Relaxed point defects in Ag2Te3O8 (P-1)

Each is one defect in a periodic cell, named by the atoms that it adds and removes. Nearby atoms may have rearranged, and its site needn't be the most stable one. Unless it was free, the lattice is the bulk crystal's, which may come from another functional.

One interstitial Ag atom (Ag11O40Te15, charge +1), relaxed in r2SCAN:
66
Lattice="-7.7683 0.2041 6.0188 -0.7341 -6.895 -7.1978 1.6941 -10.6661 4.4134" pbc="T T T"
O -1.027 -6.26 -5.406
O -0.852 -12.215 -3.77
Te -0.461 -4.937 -3.014
O -2.919 -6.819 -2.931
Ag -1.085 -8.206 -2.834
O -2.428 -10.389 -2.44
O -2.636 -13.104 -1.95
Te -1.125 -11.853 -1.96
O 0.397 -10.614 -1.967
O -4.434 -4.781 -1.798
O 0.175 -13.321 -1.478
O -1.669 -5.085 -1.335
Te -3.231 -6.278 -1.183
Ag -1.151 -15.5 -1.09
O -4.745 -7.489 -1.052
O -7.285 -8.092 -0.527
O -1.964 -7.715 -0.517
Ag -1.649 -3.111 -0.521
Te -3.842 -13.215 -0.334
O -1.397 -11.479 -0.155
O -3.006 -14.897 -0.05
Ag -3.075 -9.94 0.003
O -1.552 -1.084 0.189
Te -5.812 -7.584 0.644
O -3.449 -5.704 0.577
Te -0.587 -7.053 0.7
Ag -5.124 -4.232 0.739
O -5.005 -9.288 0.867
O 0.288 -8.702 1.048
O -5.014 -14.237 1.229
O 0.274 -13.964 1.175
Te -4.213 -15.946 1.446
Ag 0.248 -3.674 1.417
O -7.061 -3.607 1.62
Ag -1.704 -13.09 1.861
Te -2.753 -1.2 1.884
Ag -6.95 -13.577 2.091
O -7.017 -8.633 2.137
O -1.794 -2.84 2.11
O -1.795 -8.091 2.244
Te -6.17 -10.311 2.434
O -3.181 -11.57 2.482
Te -0.928 -9.746 2.573
O -5.275 -16.048 3.149
Ag -3.66 -7.352 3.123
Te -6.797 -17.252 3.272
O -5.373 -5.934 3.261
O -3.917 -2.326 3.27
Te -3.059 -4.02 3.48
O -4.805 -9.684 3.644
O 0.447 -9.108 3.801
Ag -5.874 -1.74 4.143
O -5.043 -12.391 4.223
O -2.076 -9.834 4.224
Te -3.536 -11.129 4.26
O -6.978 -4.062 4.347
O -2.31 -12.552 4.962
Te -5.746 -5.491 5.035
O -7.208 -6.786 5.067
O -4.247 -4.223 5.068
O -4.472 -6.935 5.643
Te -6.222 -12.578 5.813
O -3.924 -10.682 6.03
Ag -5.623 -9.228 6.137
O -6.106 -5.068 6.817
O -5.844 -10.915 8.707

One interstitial Ag atom (Ag11O40Te15, charge +3), loosely relaxed in r2SCAN:
66
Lattice="-7.7683 0.2041 6.0188 -0.7341 -6.895 -7.1978 1.6941 -10.6661 4.4134" pbc="T T T"
O -1.146 -6.387 -5.47
O -0.839 -12.483 -3.558
O -2.653 -6.635 -2.77
Te -0.541 -5.223 -2.56
O -2.584 -10.472 -2.488
Ag -1.227 -8.461 -2.525
O -0.017 -10.357 -2.141
Te -1.347 -11.85 -1.894
O -2.744 -13.179 -1.839
O -4.38 -4.719 -1.715
Ag -1.091 -15.445 -1.086
O 0.267 -13.232 -1.104
O -4.763 -7.347 -1.137
Te -3.208 -6.194 -1.034
O -1.671 -5.03 -0.907
O -7.212 -8.046 -0.554
O -2.057 -7.679 -0.337
Te -3.855 -13.238 -0.153
O -1.594 -11.446 -0.101
O -1.42 -1.275 0.028
O -2.948 -14.895 0.082
Ag -3.226 -9.905 0.076
Te -5.866 -7.106 0.515
Ag -5.166 -3.93 0.525
O -3.776 -5.769 0.712
O -5.01 -8.84 0.937
Te -0.623 -7.096 0.869
O 0.241 -8.779 1.021
Ag 0.051 -3.787 1.032
O -4.997 -14.304 1.339
Te -4.119 -15.98 1.497
O 0.304 -14.135 1.497
Te -2.437 -1.351 1.726
O -7.092 -3.957 1.832
Te -6.369 -9.831 1.944
O -1.739 -3.06 2.028
Ag -6.937 -13.63 2.09
O -7.099 -8.154 2.216
Ag -1.546 -13.171 2.297
O -1.801 -8.185 2.291
O -3.096 -11.588 2.485
Te -0.895 -9.842 2.536
Te -6.787 -17.325 3.212
O -5.229 -16.117 3.213
O -3.962 -2.435 3.168
Ag -3.636 -7.583 3.45
O -5.287 -5.987 3.44
O -5.023 -9.904 3.472
Te -3.255 -4.139 3.465
O 0.503 -9.186 3.724
Ag -6.251 -11.533 4.068
Ag -5.764 -1.715 4.125
O -1.988 -9.879 4.24
Te -3.388 -11.207 4.282
O -4.672 -12.753 4.474
O -6.977 -4.134 4.575
O -2.149 -12.577 4.898
O -7.274 -6.747 5.183
Te -5.716 -5.541 5.201
O -4.27 -4.235 5.167
O -4.503 -6.993 5.842
O -3.932 -10.594 5.939
Ag -5.649 -9.284 6.192
Te -6.163 -12.94 6.441
O -6.067 -5.077 6.982
O -5.71 -10.911 8.63

One interstitial Ag atom (Ag11O40Te15, charge -1), loosely relaxed in r2SCAN:
66
Lattice="-7.7683 0.2041 6.0188 -0.7341 -6.895 -7.1978 1.6941 -10.6661 4.4134" pbc="T T T"
O -0.988 -6.465 -5.572
O -0.805 -12.188 -3.837
Ag -1.21 -8.183 -2.901
O -2.869 -6.645 -2.799
Te -0.596 -4.806 -2.668
O -2.337 -10.439 -2.476
O -2.7 -13.132 -2.092
Te -1.064 -12.016 -1.982
O 0.328 -10.633 -1.905
O -4.377 -4.699 -1.71
O 0.065 -13.454 -1.543
Ag -0.955 -15.561 -1.072
O -4.705 -7.477 -0.981
Te -3.242 -6.193 -1.024
O -1.68 -5.032 -0.965
O -7.144 -8.383 -0.484
Te -3.728 -13.2 -0.38
O -2.014 -7.687 -0.443
O -1.589 -11.655 -0.2
O -2.797 -14.817 -0.008
Ag -3.083 -9.95 -0.032
O -1.677 -1.318 0.026
Te -5.854 -7.637 0.695
Te -0.596 -7.071 0.716
O -3.601 -5.741 0.753
O 0.151 -8.804 0.949
O -4.939 -14.297 1.132
O -4.902 -9.24 1.055
Ag 0.165 -3.78 1.115
Te -4.019 -15.945 1.401
Ag -5.132 -4.219 1.385
O 0.137 -13.833 1.614
Te -2.587 -1.373 1.748
Ag -7.094 -13.671 1.78
O -7.231 -3.416 2.003
O -1.783 -3.095 1.953
O -7.058 -8.642 2.216
O -1.822 -8.054 2.262
Ag -1.727 -13.095 2.613
Te -6.204 -10.297 2.565
Te -1.044 -9.754 2.561
O -3.374 -11.547 2.694
O -5.175 -16.084 3.011
Ag -3.724 -7.409 3.171
O -3.764 -2.452 3.249
O -5.434 -5.902 3.292
Te -2.924 -4.137 3.469
O 0.428 -9.159 3.635
O -4.897 -9.581 3.796
Ag -5.323 -14.138 3.876
O -2.056 -9.787 4.25
Te -3.592 -10.983 4.464
O -6.977 -4.083 4.622
Ag -5.448 -1.908 4.574
O -5.107 -12.134 4.709
O -2.455 -12.503 5.098
O -7.197 -6.799 5.105
Te -5.69 -5.534 5.105
O -4.19 -4.277 5.085
O -4.413 -6.982 5.616
Te -7.773 0.079 5.89
O -3.743 -10.26 6.153
Ag -5.661 -9.179 6.254
Te -6.428 -12.325 6.429
O -5.984 -5.174 6.912
O -5.489 -11.683 7.876

One interstitial Ag atom (Ag11O40Te15, charge -3), loosely relaxed in r2SCAN:
66
Lattice="-7.7683 0.2041 6.0188 -0.7341 -6.895 -7.1978 1.6941 -10.6661 4.4134" pbc="T T T"
O -1.568 -7.316 -4.914
O -0.274 -11.65 -4.17
Ag -1.146 -8.319 -2.803
O -2.861 -6.502 -2.815
O -2.331 -10.523 -2.537
Te -0.53 -4.732 -2.537
Te -1.121 -12.109 -2.078
O 0.379 -10.734 -1.846
O -4.353 -4.618 -1.719
O -4.713 -7.435 -1.093
Te -3.274 -6.158 -1.052
O 0.372 -13.745 -0.956
O -1.688 -4.974 -0.938
O -7.213 -8.356 -0.672
Ag -0.714 -15.798 -0.581
Te -3.768 -13.248 -0.465
O -2.056 -7.672 -0.507
O -1.615 -11.787 -0.261
O -2.766 -14.825 -0.072
O -1.711 -1.206 -0.063
Ag -3.01 -10.061 -0.022
Te -0.034 -0.104 -0.035
Te -5.849 -7.763 0.581
Te -0.67 -7.079 0.696
O -3.609 -5.759 0.734
O -4.877 -9.323 0.778
O 0.1 -8.783 0.911
Ag -0.004 -3.667 1.004
O -4.957 -14.414 1.127
Ag -5.038 -4.072 1.053
Te -3.946 -15.983 1.37
Ag -7.114 -13.621 1.625
O 0.38 -13.688 1.747
Te -2.565 -1.185 1.746
O -1.978 -2.997 1.946
O -6.998 -8.794 2.098
O -1.931 -8.054 2.228
O -6.893 -3.325 2.172
Ag -1.619 -13.027 2.519
O -3.318 -11.545 2.543
Te -6.351 -10.544 2.476
Te -1.087 -9.711 2.645
O -5.004 -16.267 2.97
Ag -3.902 -7.538 3.175
O -5.492 -5.863 3.31
Te -3.084 -4.028 3.476
O -3.805 -2.318 3.507
O 0.32 -8.966 3.663
O -4.878 -9.695 3.782
Ag -5.77 -14.55 3.894
Ag -5.728 -1.621 4.1
Te -3.654 -11.123 4.343
O -2.16 -9.819 4.296
O -5.195 -12.364 4.439
O -6.952 -4.038 4.76
O -2.505 -12.599 4.888
O -2.239 -6.309 4.994
O -7.305 -6.74 5.062
Te -5.704 -5.573 5.135
O -4.212 -4.334 5.163
O -4.559 -7.099 5.646
O -4.007 -10.685 6.139
Ag -5.754 -9.232 6.059
Te -6.286 -12.464 6.168
O -6.007 -5.276 6.929
O -5.872 -11.039 8.608

One interstitial Te atom (Ag10O40Te16, charge +2), loosely relaxed in r2SCAN:
66
Lattice="-7.7683 0.2041 6.0188 -0.7341 -6.895 -7.1978 1.6941 -10.6661 4.4134" pbc="T T T"
O -1.129 -6.45 -5.322
O -0.824 -12.497 -3.818
O -2.722 -7.765 -3.056
O -2.414 -10.644 -2.898
Ag -0.536 -7.637 -2.654
Te -0.438 -4.493 -2.713
Te -1.168 -11.983 -2.069
O 0.291 -10.655 -2.124
O -2.615 -13.296 -1.95
Te -3.617 -8.91 -1.93
O 0.132 -13.337 -1.358
O -4.887 -7.528 -1.285
Te -3.021 -5.723 -1.041
O -1.512 -4.499 -0.96
Ag -1.036 -15.556 -0.801
O -7.355 -8.121 -0.572
Te -3.74 -13.262 -0.301
O -1.514 -11.452 -0.322
O -1.905 -7.505 -0.318
O -1.487 -1.177 -0.003
O -2.931 -14.934 0.085
Ag -2.861 -10.033 0.65
Te -5.864 -7.661 0.57
O -5.01 -9.333 0.722
O -3.552 -5.531 0.717
Te -0.546 -7.045 0.921
Ag -5.297 -4.154 0.854
Ag -0.023 -3.743 1.037
O 0.293 -8.738 1.137
O -5.035 -14.259 1.243
O 0.412 -13.484 1.457
Te -2.626 -1.301 1.561
Te -4.151 -15.854 1.676
O -7.061 -3.316 1.818
O -2.091 -3.099 1.784
O -6.976 -8.623 2.044
Ag -6.842 -13.569 2.126
Ag -1.561 -12.993 2.293
Te -6.235 -10.36 2.347
O -3.265 -11.529 2.425
O -1.767 -8.098 2.36
Te -0.854 -9.749 2.681
O -2.864 -15.031 2.862
Te -3.217 -4.335 3.191
Te -6.785 -17.227 3.319
O -5.273 -16.005 3.366
Ag -3.637 -7.5 3.386
O -5.299 -5.907 3.362
O -4.885 -9.689 3.583
O -3.943 -2.51 3.564
Ag -6.053 -1.576 3.838
O 0.425 -9.083 3.97
O -5.141 -12.361 4.161
Te -3.619 -11.129 4.22
O -2.117 -9.881 4.273
O -6.737 -3.901 4.475
O -2.393 -12.578 4.818
O -3.99 -4.467 5.094
O -7.158 -6.685 5.215
Te -5.646 -5.481 5.169
Te -6.284 -12.33 5.806
O -4.46 -6.998 5.757
O -4.031 -10.765 6.009
Ag -5.555 -9.144 6.24
O -5.985 -4.925 6.902
O -5.763 -10.619 8.698

One interstitial Te atom (Ag10O40Te16, charge +4), loosely relaxed in r2SCAN:
66
Lattice="-7.7683 0.2041 6.0188 -0.7341 -6.895 -7.1978 1.6941 -10.6661 4.4134" pbc="T T T"
O -1.005 -6.235 -5.415
O -0.719 -12.368 -3.281
Ag -1.25 -8.353 -2.868
O -2.697 -6.657 -2.639
O -2.391 -10.338 -2.464
Te -0.639 -5.504 -2.435
O 0.447 -10.351 -1.864
Te -1.057 -11.571 -1.627
O -4.446 -4.802 -1.553
O -2.51 -12.887 -1.424
O -4.741 -7.499 -0.977
Te 0.309 -14.94 -0.94
Te -3.262 -6.281 -0.88
O -1.697 -5.018 -0.91
O 0.253 -12.786 -0.679
O -7.303 -8.144 -0.448
O -1.941 -7.667 -0.301
Ag -3.362 -9.843 -0.059
O -1.433 -10.854 0.03
Te -3.946 -13.105 0.055
O -2.999 -14.756 0.247
O -1.423 -1.302 0.159
Te -5.902 -7.453 0.712
Te -0.523 -7.105 0.889
O -3.605 -5.837 0.887
O -0.094 -14.884 0.953
O -5.099 -9.156 0.985
O 0.393 -8.785 1.04
Ag -5.201 -4.234 0.962
Ag 0.11 -3.766 1.112
O -5.072 -14.274 1.459
Te -4.128 -15.94 1.571
Te -2.681 -1.509 1.718
O -1.809 -3.165 1.989
Ag -6.88 -13.47 2.265
Ag -1.491 -13.433 2.272
O -3.083 -11.723 2.338
Te -0.761 -9.949 2.337
O -7.024 -8.43 2.266
O -1.66 -8.264 2.305
Te -6.256 -10.167 2.434
Ag -3.694 -7.493 3.008
O -3.966 -2.636 3.061
O -5.305 -16.196 3.208
O -5.218 -5.928 3.413
Te -2.994 -4.221 3.529
O -4.699 -9.717 3.568
O 0.551 -9.353 3.682
Te -3.438 -11.203 4.063
O -5.055 -12.333 4.214
O -1.936 -10.039 4.159
Ag -5.746 -1.972 4.175
O -6.989 -4.151 4.444
O -2.308 -12.699 4.799
Ag -1.662 -8.026 4.981
O -7.199 -6.716 5.187
Te -5.645 -5.451 5.168
O -4.175 -4.171 5.161
O -5.658 -14.288 5.758
O -3.933 -10.844 5.9
Ag -5.567 -9.147 5.885
O -4.395 -6.894 5.858
Te -7.732 0.109 5.963
Te -5.631 -12.239 6.057
O -6.027 -5.034 6.95
O -5.683 -11.145 8.643

One interstitial Te atom (Ag10O40Te16, charge -2), loosely relaxed in r2SCAN:
66
Lattice="-7.7683 0.2041 6.0188 -0.7341 -6.895 -7.1978 1.6941 -10.6661 4.4134" pbc="T T T"
Te -0.728 -6.865 -7.119
O -1.78 -7.194 -4.458
O -4.169 -6.339 -3.573
O -0.789 -12.274 -3.55
Ag -0.975 -8.153 -2.596
O -2.297 -10.317 -2.453
Te -0.399 -4.757 -2.538
O 0.478 -10.592 -1.871
Te -1.066 -11.784 -1.766
O -2.62 -12.912 -1.671
O -4.448 -4.658 -1.497
O 0.117 -13.276 -1.128
Te -3.17 -6.225 -1.103
O -4.711 -7.59 -1.033
O -1.468 -4.838 -0.914
O -7.23 -8.266 -0.576
O -1.671 -7.829 -0.495
Ag -3.111 -9.75 -0.117
Te -1.018 -16.137 -0.033
O -1.348 -11.23 -0.017
O -1.529 -1.404 0.019
Te -3.891 -12.875 0.164
O -2.828 -14.412 0.458
Te -5.814 -7.666 0.565
O -3.438 -5.937 0.721
Te -0.441 -7.17 0.767
Ag -5.175 -4.37 0.834
O -5.017 -9.354 0.904
Ag 0.046 -3.715 0.925
O 0.468 -8.835 1.028
O -4.963 -13.9 1.546
Te -4.157 -15.73 1.603
Te -2.701 -1.485 1.579
O 0.674 -13.628 1.651
O -7.046 -3.599 1.718
O -1.839 -3.136 1.987
O -1.78 -8.35 2.079
O -7.025 -8.669 2.169
Ag -7.055 -13.719 2.265
O -3.252 -11.771 2.315
Te -6.249 -10.359 2.425
Te -0.773 -9.952 2.377
Ag -1.313 -13.295 2.598
Ag -3.707 -7.525 2.933
O -3.95 -2.583 3.189
O -5.16 -16.056 3.258
O -5.105 -5.919 3.491
O -4.767 -9.799 3.558
Te -2.951 -4.134 3.553
O 0.313 -9.11 3.682
O -2.07 -10.123 4.005
Te -3.583 -11.349 4.101
Ag -5.68 -1.564 4.119
O -5.162 -12.467 4.17
O -6.668 -3.967 4.616
O -2.412 -12.846 4.685
Ag -1.759 -8.108 4.928
O -6.986 -6.738 5.218
Te -5.515 -5.451 5.26
O -4.035 -4.205 5.264
O -3.857 -10.859 5.886
Te -6.117 -12.55 5.971
O -4.316 -6.864 6
Ag -5.309 -9.177 6.151
O -5.944 -5.008 7.024
O -5.775 -10.865 8.726

One interstitial Te atom (Ag10O40Te16, charge -4), loosely relaxed in r2SCAN:
66
Lattice="-7.7683 0.2041 6.0188 -0.7341 -6.895 -7.1978 1.6941 -10.6661 4.4134" pbc="T T T"
Te -0.863 -6.854 -7.028
O -1.495 -7.23 -5.115
O -1.08 -12.09 -4.049
O -2.806 -6.635 -2.889
Ag -1.118 -8.194 -2.77
Te -0.314 -4.423 -2.645
O -2.355 -10.389 -2.488
Te -1.134 -12.029 -2.102
O 0.262 -10.446 -2.039
O -4.254 -4.654 -1.875
O -6.621 -5.551 -1.292
Te -3.151 -6.096 -1.152
O -4.638 -7.411 -1.11
O -1.646 -4.937 -1.051
O -7.232 -8.14 -0.607
O -1.984 -7.651 -0.527
Ag -0.91 -15.698 -0.446
Te -3.697 -13.146 -0.445
O -1.848 -11.722 -0.256
O -2.834 -14.794 -0.186
Ag -3.129 -9.907 -0.074
Te -5.8 -7.432 0.513
O -3.554 -5.763 0.656
O -4.993 -9.115 0.819
Te -0.726 -7.002 0.787
O -5.03 -14.46 1.046
O 0.185 -8.619 1.101
Ag -5.088 -4.149 1.208
Ag 0.179 -3.669 1.331
Te -4.081 -16.01 1.463
Ag -7.12 -13.582 1.597
O 0.314 -13.554 1.671
Te -2.605 -1.187 1.693
O -1.856 -2.932 1.942
O -7.087 -8.425 2.031
Ag -1.72 -13.134 2.164
O -2.072 -8.078 2.191
O -3.236 -11.573 2.289
Te -6.227 -10.04 2.481
O -6.769 -2.759 2.65
Te -1.212 -9.698 2.752
Ag -3.895 -7.208 3.124
O -3.768 -2.295 3.338
O -5.568 -5.604 3.363
Te -2.978 -3.992 3.445
O -5.003 -9.253 3.633
O -4.356 -13.606 3.892
O 0.013 -8.895 3.902
Te -3.696 -11.536 4.109
Te -6.253 -13.531 4.165
O 0.021 -11.822 4.324
O -2.38 -9.989 4.279
Ag -5.47 -1.84 4.618
O -2.308 -12.675 4.852
O -2.165 -6.153 4.956
O -6.974 -3.882 4.974
O -7.226 -6.623 5.223
Te -5.706 -5.387 5.237
O -4.182 -4.178 5.165
O -6.472 -15.065 5.257
O -4.523 -6.903 5.582
Ag -5.901 -8.945 5.721
O -4.425 -10.859 6.416
Te -6.052 -11.714 6.84
O -5.901 -5.085 7.071
O -5.807 -11.041 8.658

One interstitial Te atom (Ag10O40Te16, charge +3, atomic moments summing to 0.7 μB), loosely relaxed in r2SCAN:
66
Lattice="-7.7683 0.2041 6.0188 -0.7341 -6.895 -7.1978 1.6941 -10.6661 4.4134" pbc="T T T"
O -1.06 -6.295 -5.432
O -0.754 -12.387 -3.306
Ag -1.221 -8.354 -2.767
O -2.721 -6.664 -2.637
O -2.376 -10.357 -2.473
Te -0.673 -5.476 -2.494
O 0.431 -10.393 -1.87
Te -1.054 -11.637 -1.615
O -4.456 -4.78 -1.557
O -2.584 -12.887 -1.476
Te 0.307 -14.836 -0.951
O -4.743 -7.481 -0.946
Te -3.269 -6.248 -0.884
O -1.694 -5.009 -0.927
O 0.155 -12.845 -0.672
O -7.291 -8.149 -0.438
O -1.964 -7.655 -0.299
Ag -3.392 -9.852 -0.116
Te -3.963 -13.097 0.028
O -1.473 -10.877 0.016
O -1.41 -1.325 0.09
O -3.032 -14.753 0.229
Te -5.917 -7.476 0.751
Te -0.539 -7.103 0.883
O -3.6 -5.788 0.882
O -0.154 -14.874 0.955
O -5.1 -9.177 0.992
O 0.375 -8.783 1.028
Ag -5.243 -4.219 0.977
Ag 0.131 -3.764 1.068
O -5.104 -14.274 1.44
Te -4.156 -15.933 1.589
Te -2.627 -1.48 1.689
O -1.754 -3.139 1.975
Ag -1.479 -13.394 2.213
Ag -6.901 -13.468 2.255
O -3.092 -11.746 2.335
Te -0.751 -9.953 2.324
O -7.024 -8.468 2.285
O -1.685 -8.285 2.281
Te -6.255 -10.204 2.46
Ag -3.687 -7.485 2.996
O -3.868 -2.559 3.087
O -5.3 -16.166 3.243
O -5.278 -6.001 3.386
Te -2.953 -4.184 3.496
O -4.698 -9.755 3.584
O 0.538 -9.341 3.663
Te -3.43 -11.247 4.073
O -1.936 -10.065 4.141
O -4.977 -12.382 4.321
O -7.001 -4.158 4.41
Ag -5.632 -1.977 4.381
O -2.265 -12.709 4.8
Ag -1.69 -8.064 4.993
Te -5.666 -5.46 5.126
O -4.206 -4.167 5.09
O -7.215 -6.727 5.196
O -5.71 -14.359 5.769
Ag -5.597 -9.09 5.812
O -4.408 -6.883 5.832
O -3.839 -10.792 5.93
Te -7.737 0.136 5.998
Te -5.379 -12.18 6.259
O -6.017 -5.022 6.912
O -5.616 -11.074 8.678

One interstitial Te atom (Ag10O40Te16, charge -1, atomic moments summing to 0.8 μB), loosely relaxed in r2SCAN:
66
Lattice="-7.7683 0.2041 6.0188 -0.7341 -6.895 -7.1978 1.6941 -10.6661 4.4134" pbc="T T T"
O -1.606 -6.962 -4.516
O -4.026 -6.334 -3.616
O -0.782 -12.279 -3.55
Ag -1.039 -8.144 -2.666
O -2.294 -10.335 -2.455
Te -0.342 -4.687 -2.507
O 0.468 -10.584 -1.858
Te -1.056 -11.798 -1.766
O -2.605 -12.958 -1.672
O -4.475 -4.671 -1.462
O 0.138 -13.273 -1.124
Te -3.179 -6.251 -1.073
O -4.732 -7.575 -1.033
O -1.462 -4.841 -0.932
O -7.226 -8.315 -0.609
O -1.679 -7.833 -0.522
Te -0.991 -16.056 -0.093
Ag -3.13 -9.757 -0.128
O -1.384 -11.269 -0.016
O -1.557 -1.48 -0.024
Te -0.02 -0.035 0.024
Te -3.852 -12.888 0.144
O -2.814 -14.431 0.465
Te -5.86 -7.678 0.564
Te -0.449 -7.162 0.744
O -3.426 -5.946 0.746
O -5.018 -9.337 0.927
Ag -5.192 -4.398 0.863
O 0.441 -8.836 1.02
Ag 0.068 -3.758 0.952
O -4.961 -13.906 1.543
Te -2.711 -1.568 1.55
O 0.635 -13.613 1.64
Te -4.201 -15.706 1.673
O -6.98 -3.516 1.802
O -1.825 -3.195 1.973
O -1.804 -8.334 2.081
O -7.059 -8.68 2.157
Ag -7.065 -13.734 2.265
O -3.242 -11.75 2.351
Te -6.252 -10.356 2.441
Te -0.797 -9.932 2.365
Ag -1.353 -13.316 2.604
Ag -3.719 -7.478 2.868
O -3.922 -2.612 3.166
O -5.251 -15.994 3.27
O -5.119 -5.909 3.489
O -4.778 -9.778 3.585
Te -2.934 -4.172 3.554
O 0.308 -9.125 3.677
Te -3.598 -11.318 4.125
O -2.057 -10.115 4.052
Ag -5.626 -1.57 4.116
O -5.162 -12.448 4.193
O -6.646 -3.949 4.645
O -2.431 -12.846 4.728
Ag -1.87 -8.132 4.923
O -6.989 -6.735 5.201
Te -5.497 -5.472 5.271
O -4.018 -4.224 5.268
O -3.846 -10.844 5.918
Te -6.117 -12.502 5.989
O -4.297 -6.884 5.999
Ag -5.333 -9.178 6.162
O -5.932 -5.037 7.033
O -5.75 -10.891 8.673

One interstitial O atom (Ag10O41Te15, charge +2), loosely relaxed in r2SCAN:
66
Lattice="-7.7683 0.2041 6.0188 -0.7341 -6.895 -7.1978 1.6941 -10.6661 4.4134" pbc="T T T"
O -1.164 -6.545 -5.423
O -0.671 -12.286 -3.631
Ag -1.163 -7.997 -3.076
O -2.871 -6.618 -2.917
O -2.361 -10.363 -2.591
Te -0.468 -4.649 -2.601
O -2.582 -13.045 -1.877
Te -1.137 -11.726 -1.896
O 0.4 -10.524 -1.921
O 0.132 -14.375 -1.836
O -4.482 -4.768 -1.65
O -4.742 -7.461 -1.101
Te -3.211 -6.214 -1.106
O -1.713 -4.969 -1.062
O 0.08 -13.197 -1.039
Ag -1.018 -15.837 -0.634
O -1.951 -7.698 -0.551
O -7.273 -8.177 -0.512
Te -3.686 -13.288 -0.237
O -1.473 -11.265 -0.132
O -2.887 -14.988 -0.021
Ag -3.212 -9.965 0.044
O -1.483 -1.388 -0.027
Te -0.039 -0.094 -0.033
Te -5.821 -7.484 0.605
O -3.57 -5.882 0.701
Te -0.624 -7.126 0.753
O -5.005 -9.163 0.936
Ag -5.143 -4.291 0.944
O 0.23 -8.795 1.053
Ag 0.114 -3.846 1.17
O -5.005 -14.361 1.294
Te -4.235 -16.053 1.609
O 0.451 -13.64 1.614
Te -2.661 -1.544 1.595
O -1.867 -3.23 1.856
O -6.812 -3.298 2.046
Ag -6.84 -13.505 2.129
O -7.003 -8.479 2.235
Ag -1.565 -13.131 2.258
O -1.838 -8.186 2.289
O -3.315 -11.713 2.377
Te -6.25 -10.205 2.428
Te -0.976 -9.861 2.514
O -3.902 -2.539 3.135
O -5.343 -16.172 3.245
Ag -3.705 -7.438 3.222
O -5.3 -5.822 3.428
Te -3.08 -4.199 3.499
O -4.8 -9.735 3.654
O 0.424 -9.35 3.741
Te -3.591 -11.273 4.148
O -5.179 -12.436 4.245
O -2.118 -10.041 4.239
Ag -5.61 -1.83 4.353
O -2.374 -12.75 4.77
O -6.908 -4.005 4.76
O -7.141 -6.762 5.194
Te -5.648 -5.496 5.238
O -4.138 -4.227 5.218
O -4.369 -6.961 5.744
Ag -5.691 -9.079 5.881
O -4.083 -11.002 5.993
Te -5.874 -12.277 6.109
O -5.971 -5.139 7.052
O -5.63 -10.976 8.643

One interstitial O atom (Ag10O41Te15, charge -2), loosely relaxed in r2SCAN:
66
Lattice="-7.7683 0.2041 6.0188 -0.7341 -6.895 -7.1978 1.6941 -10.6661 4.4134" pbc="T T T"
Te -0.724 -6.935 -7.112
O -1.072 -6.595 -5.333
O -0.783 -12.308 -3.57
Ag -1.073 -8.042 -2.945
Te -0.847 -4.647 -2.858
O -2.911 -6.9 -2.747
O -2.374 -10.413 -2.436
O 0.423 -10.554 -1.899
Te -1.084 -11.832 -1.795
O -2.55 -13.149 -1.707
O -4.504 -4.858 -1.687
Ag -1.312 -15.57 -1.277
O 0.194 -13.201 -1.189
O -1.761 -4.961 -1.061
O -4.719 -7.539 -0.976
Te -3.219 -6.258 -1.042
O -7.243 -8.23 -0.578
O -1.926 -7.677 -0.374
O -3.326 -15.21 -0.162
Te -3.868 -13.412 -0.196
O -1.386 -11.268 -0.055
Ag -3.165 -9.927 -0.005
O -1.494 -1.28 0.03
Te -5.852 -7.611 0.645
O -3.581 -5.812 0.735
O -0.813 -14.928 0.797
Te -0.484 -7.036 0.756
Ag -0.049 -3.748 0.757
O -5.045 -9.31 0.91
Ag -5.208 -4.299 0.851
O 0.363 -8.704 1.111
O -5.101 -14.441 1.368
Te -4.263 -16.137 1.581
O -7.079 -3.505 1.611
Te -2.631 -1.413 1.696
O 0.892 -13.377 1.784
Ag -1.711 -13.202 1.804
O -1.78 -3.074 1.987
O -7.052 -8.657 2.167
O -1.724 -8.12 2.347
Ag -6.886 -13.616 2.352
O -3.079 -11.588 2.414
Te -6.232 -10.34 2.471
Te -0.879 -9.792 2.568
Ag -3.657 -7.454 3.204
O -3.882 -2.48 3.216
O -5.269 -16.19 3.347
O -5.26 -5.886 3.348
Te -3.025 -4.135 3.544
O -4.765 -9.714 3.591
O 0.464 -9.213 3.873
O -5.06 -12.36 4.133
Te -3.521 -11.223 4.196
O -2.04 -9.939 4.224
Ag -5.867 -1.917 4.173
O -6.868 -4.042 4.653
O -2.306 -12.675 4.854
O -7.178 -6.802 5.109
Te -5.718 -5.468 5.117
O -4.132 -4.277 5.194
O -4.453 -6.983 5.661
Te -6.093 -12.445 6.004
O -3.9 -10.797 5.979
Ag -5.562 -9.18 6.018
O -6.04 -5.233 6.957
O -5.678 -10.785 8.711
